Relaxed structures: Im-3m Ta(110) on Pnma SrHfO3(010)

9 cells of Ta(110) on 2 of SrHfO3(010), with [1-1-1] along [101]; the film is strained by +1.1% and −4.7% in the plane and +1.9% along its normal. The learned potential PET-MAD placed the film on the substrate, for up to three pairs of terminations. DFT then relaxed up to 6 Å on each side of the interface, with the rest of the substrate held and the rest of the film rigid, and the same atoms of each slab alone.

The interface (Hf20O60Sr20Ta45), relaxed in r2SCAN+rVV10:
145
Lattice="5.7614 5.779 0 -5.7614 5.779 0 0 0 44.8" pbc="T T F"
O -2.52 2.734 7.246
O -0.359 5.622 7.245
O 5.402 5.622 7.245
O -2.52 8.513 7.246
Sr -0.113 3.11 7.389
Sr -2.763 5.997 7.385
Sr 2.999 5.997 7.385
Sr -0.113 8.889 7.389
O 1.177 1.712 9.008
O -4.055 4.602 9.008
O 1.706 4.602 9.008
O 1.177 7.491 9.008
Hf 0.015 0.022 9.241
Hf -2.896 2.91 9.241
Hf 2.866 2.91 9.241
Hf 0.015 5.801 9.241
O -1.184 4.08 9.529
O -1.693 6.971 9.529
O 4.068 6.971 9.529
O -1.184 9.859 9.529
Sr -0.018 2.741 11.341
O 2.497 2.986 11.324
Sr -2.86 5.629 11.34
Sr 2.902 5.629 11.34
O -5.375 5.875 11.324
O 0.386 5.875 11.324
Sr -0.018 8.52 11.341
O 2.497 8.765 11.324
O -1.258 4.152 13.064
O -1.622 7.042 13.064
O 4.139 7.042 13.064
O -1.259 9.931 13.064
Hf 0 0 13.356
Hf -2.881 2.889 13.356
Hf 2.881 2.889 13.356
Hf 0 5.779 13.356
O 1.258 1.627 13.647
O -4.139 4.516 13.647
O 1.622 4.516 13.647
O 1.259 7.406 13.647
O -2.488 2.81 15.392
Sr 0.03 3.031 15.392
O -0.393 5.7 15.392
O 5.369 5.7 15.392
Sr -2.91 5.92 15.392
Sr 2.851 5.92 15.392
O -2.488 8.589 15.392
Sr 0.03 8.81 15.392
O 1.258 1.627 17.137
O -4.139 4.516 17.137
O 1.622 4.516 17.137
O 1.259 7.406 17.137
Hf 0 0 17.429
Hf -2.881 2.889 17.429
Hf 2.881 2.889 17.429
Hf 0 5.779 17.429
O -1.258 4.152 17.72
O -1.622 7.042 17.72
O 4.139 7.042 17.72
O -1.259 9.931 17.72
Sr -0.03 2.748 19.465
O 2.488 2.969 19.465
Sr -2.851 5.638 19.465
Sr 2.91 5.638 19.465
O -5.369 5.858 19.465
O 0.393 5.858 19.465
Sr -0.03 8.527 19.465
O 2.488 8.748 19.465
O -1.252 4.149 21.148
O -1.603 7.058 21.155
O -1.265 9.941 21.231
O 4.143 7.044 21.298
Hf -2.89 2.911 21.48
Hf -5.743 5.775 21.522
Hf -0.007 5.78 21.496
Hf -2.884 8.652 21.5
O 1.256 1.626 21.783
O -4.125 4.535 21.753
O 1.627 4.515 21.781
O 1.263 7.412 21.781
O -2.499 3.013 23.522
Sr 0 3.058 23.477
O -0.498 5.663 23.51
Sr 2.944 5.928 23.468
O -2.421 8.477 23.532
Sr -0.039 8.81 23.489
O 5.454 5.578 23.616
Sr -2.957 5.889 23.608
O 1.633 4.453 24.896
O 1.304 7.394 24.938
O 1.237 1.582 25.074
Hf 0.182 5.773 25.448
Hf 2.739 2.87 25.503
Hf 2.834 8.66 25.492
Hf -0.023 0.102 25.724
O -3.972 4.637 25.723
O -1.024 3.903 25.804
O 3.937 6.943 25.805
O -1.578 6.899 25.856
O -1.307 9.877 25.915
Ta -0.809 3.669 27.811
Ta -3.424 4.818 27.923
Ta -1.466 6.784 27.881
Ta -1.604 9.865 27.929
Ta 3.434 7.074 27.959
Ta 1.872 2.441 28.401
Ta 1.289 5.331 28.352
Ta 0.848 8.365 28.39
Ta 0.09 0.331 28.623
Ta -2.852 3.146 30.442
Ta -1.011 5.112 30.454
Ta 3.592 5.676 30.548
Ta -1.586 8.266 30.523
Ta -0.358 1.969 30.65
Ta -3.502 6.393 30.579
Ta 1.018 6.945 30.611
Ta 0.385 10.141 30.644
Ta 1.598 3.834 30.661
Ta 0.023 0.261 32.968
Ta 1.943 2.187 32.968
Ta -0.618 3.471 32.968
Ta 3.863 4.114 32.968
Ta -3.178 4.756 32.968
Ta 1.303 5.398 32.968
Ta -1.258 6.682 32.968
Ta 3.223 7.324 32.968
Ta 0.663 8.608 32.968
Ta -0.295 1.866 35.364
Ta -2.856 3.151 35.364
Ta 1.625 3.793 35.364
Ta -0.936 5.077 35.364
Ta 3.546 5.719 35.364
Ta -3.496 6.361 35.364
Ta 0.985 7.003 35.364
Ta -1.576 8.287 35.364
Ta 0.345 10.214 35.364
Ta 0.028 0.262 37.618
Ta 1.949 2.188 37.618
Ta -0.612 3.472 37.618
Ta 3.869 4.114 37.618
Ta -3.173 4.756 37.618
Ta 1.308 5.399 37.618
Ta -1.252 6.683 37.618
Ta 3.229 7.325 37.618
Ta 0.668 8.609 37.618

The strained slab of Im-3m Ta(110) alone (Ta45), relaxed in r2SCAN+rVV10:
45
Lattice="5.7614 5.779 0 -5.7614 5.779 0 0 0 22.4" pbc="T T F"
Ta 0.016 0.23 6.547
Ta 1.936 2.157 6.547
Ta -0.624 3.441 6.547
Ta 3.857 4.083 6.547
Ta -3.185 4.725 6.547
Ta 1.296 5.368 6.547
Ta -1.264 6.652 6.547
Ta 3.217 7.293 6.547
Ta 0.656 8.578 6.547
Ta -0.304 1.836 8.842
Ta -2.865 3.12 8.842
Ta 1.616 3.762 8.842
Ta -0.944 5.047 8.842
Ta 3.537 5.688 8.842
Ta -3.505 6.331 8.842
Ta 0.976 6.973 8.842
Ta -1.584 8.257 8.842
Ta 0.336 10.183 8.842
Ta 0.016 0.231 11.201
Ta 1.937 2.157 11.201
Ta -0.624 3.441 11.201
Ta 3.857 4.083 11.201
Ta -3.185 4.726 11.201
Ta 1.297 5.368 11.201
Ta -1.264 6.652 11.201
Ta 3.217 7.294 11.201
Ta 0.656 8.578 11.201
Ta -0.302 1.836 13.598
Ta -2.862 3.12 13.598
Ta 1.619 3.763 13.598
Ta -0.942 5.047 13.598
Ta 3.539 5.689 13.598
Ta -3.502 6.331 13.598
Ta 0.979 6.973 13.598
Ta -1.582 8.257 13.598
Ta 0.339 10.184 13.598
Ta 0.022 0.232 15.851
Ta 1.942 2.158 15.851
Ta -0.618 3.442 15.851
Ta 3.863 4.084 15.851
Ta -3.179 4.726 15.851
Ta 1.302 5.368 15.851
Ta -1.258 6.653 15.851
Ta 3.223 7.295 15.851
Ta 0.662 8.579 15.851

The interface (Hf20O60Sr20Ta45), relaxed in r2SCAN+rVV10:
145
Lattice="5.7614 5.779 0 -5.7614 5.779 0 0 0 44.8" pbc="T T F"
O -1.347 4.239 7.189
O -1.528 7.13 7.196
O 4.234 7.13 7.196
O -1.347 10.018 7.189
Hf -2.824 2.899 7.445
Hf -0.056 5.787 7.445
Hf 5.706 5.787 7.445
Hf -2.824 8.678 7.445
O 1.383 1.493 7.626
O -4.259 4.384 7.627
O 1.503 4.384 7.627
O 1.383 7.272 7.626
Sr 0.044 2.965 9.255
Sr -2.925 5.855 9.258
Sr 2.836 5.855 9.258
Sr 0.044 8.744 9.255
O -2.511 2.837 9.384
O -0.365 5.722 9.383
O 5.396 5.722 9.383
O -2.511 8.616 9.384
O 1.238 1.646 11.125
O -4.118 4.537 11.128
O 1.643 4.537 11.128
O 1.238 7.425 11.125
Hf 2.87 2.878 11.43
Hf 0.008 5.767 11.43
Hf 2.87 8.657 11.43
Hf 0.008 11.546 11.43
O -1.258 4.152 11.708
O -1.622 7.042 11.708
O 4.139 7.042 11.708
O -1.259 9.931 11.708
Sr -0.03 2.748 13.453
O 2.488 2.969 13.453
Sr -2.851 5.638 13.453
Sr 2.91 5.638 13.453
O -5.369 5.858 13.453
O 0.393 5.858 13.453
Sr -0.03 8.527 13.453
O 2.488 8.748 13.453
O -1.258 4.152 15.199
O -1.622 7.042 15.199
O 4.139 7.042 15.199
O -1.259 9.931 15.199
Hf 0 0 15.49
Hf -2.881 2.889 15.49
Hf 2.881 2.889 15.49
Hf 0 5.779 15.49
O 1.258 1.627 15.781
O -4.139 4.516 15.781
O 1.622 4.516 15.781
O 1.259 7.406 15.781
O -2.488 2.81 17.527
Sr 0.03 3.031 17.527
O -0.393 5.7 17.527
O 5.369 5.7 17.527
Sr -2.91 5.92 17.527
Sr 2.851 5.92 17.527
O -2.488 8.589 17.527
Sr 0.03 8.81 17.527
O 1.258 1.627 19.272
O -4.139 4.516 19.272
O 1.622 4.516 19.272
O 1.259 7.406 19.272
Hf 0 0 19.563
Hf -2.881 2.889 19.563
Hf 2.881 2.889 19.563
Hf 0 5.779 19.563
O -1.258 4.152 19.855
O -1.622 7.042 19.855
O 4.139 7.042 19.855
O -1.259 9.931 19.855
Sr -0.022 2.755 21.589
O 2.542 2.769 21.59
Sr -2.881 5.706 21.585
Sr 2.9 5.687 21.589
O -5.388 5.822 21.606
O 0.341 5.968 21.591
Sr -0.002 8.568 21.578
O 2.497 8.724 21.607
O -1.419 4.324 23.257
O 4.268 7.157 23.341
O -1.358 9.987 23.255
O 1.497 4.372 23.534
Hf 2.869 2.881 23.631
Hf 0.017 5.744 23.624
Hf -2.865 2.898 23.672
O -1.473 7.168 23.687
Hf -0.025 11.505 23.677
O -4.313 7.172 23.89
O 1.366 7.31 23.911
O -4.288 4.354 23.963
Sr 0.138 2.805 25.382
Sr 2.725 5.868 25.385
Sr -2.743 5.68 25.474
Sr -0.143 8.749 25.462
O -2.292 3 25.687
O 2.909 3.32 25.691
O -0.024 5.322 25.693
O 5.163 5.63 25.684
Ta -1.958 3.05 27.808
Ta 2.82 3.503 27.77
Ta 0.06 5.138 27.774
Ta 4.837 5.587 27.806
Ta 0.702 1.883 28.469
Ta -2.47 6.324 28.474
Ta 2.177 6.757 28.474
Ta -0.413 8.093 28.47
Ta 1.44 10.098 28.484
Ta 4.321 7.209 30.526
Ta 0.43 3.439 30.595
Ta -2.115 4.652 30.615
Ta 2.449 5.199 30.597
Ta -0.142 6.507 30.63
Ta -2.74 7.913 30.63
Ta -0.767 9.767 30.614
Ta -4.666 5.962 30.695
Ta 1.784 8.457 30.696
Ta 0.8 1.752 33.024
Ta -1.761 3.036 33.024
Ta 2.72 3.678 33.024
Ta 0.16 4.962 33.024
Ta 4.641 5.604 33.024
Ta -2.401 6.246 33.024
Ta 2.08 6.888 33.024
Ta -0.48 8.173 33.024
Ta 1.44 10.099 33.024
Ta 0.482 3.357 35.421
Ta -2.079 4.641 35.421
Ta 2.402 5.283 35.421
Ta -4.639 5.926 35.421
Ta -0.158 6.568 35.421
Ta 4.323 7.21 35.421
Ta -2.719 7.852 35.421
Ta 1.762 8.494 35.421
Ta -0.798 9.778 35.421
Ta 0.805 1.752 37.674
Ta -1.755 3.037 37.674
Ta 2.726 3.679 37.674
Ta 0.165 4.963 37.674
Ta 4.646 5.605 37.674
Ta -2.395 6.247 37.674
Ta 2.086 6.889 37.674
Ta -0.475 8.174 37.674
Ta 1.446 10.1 37.674
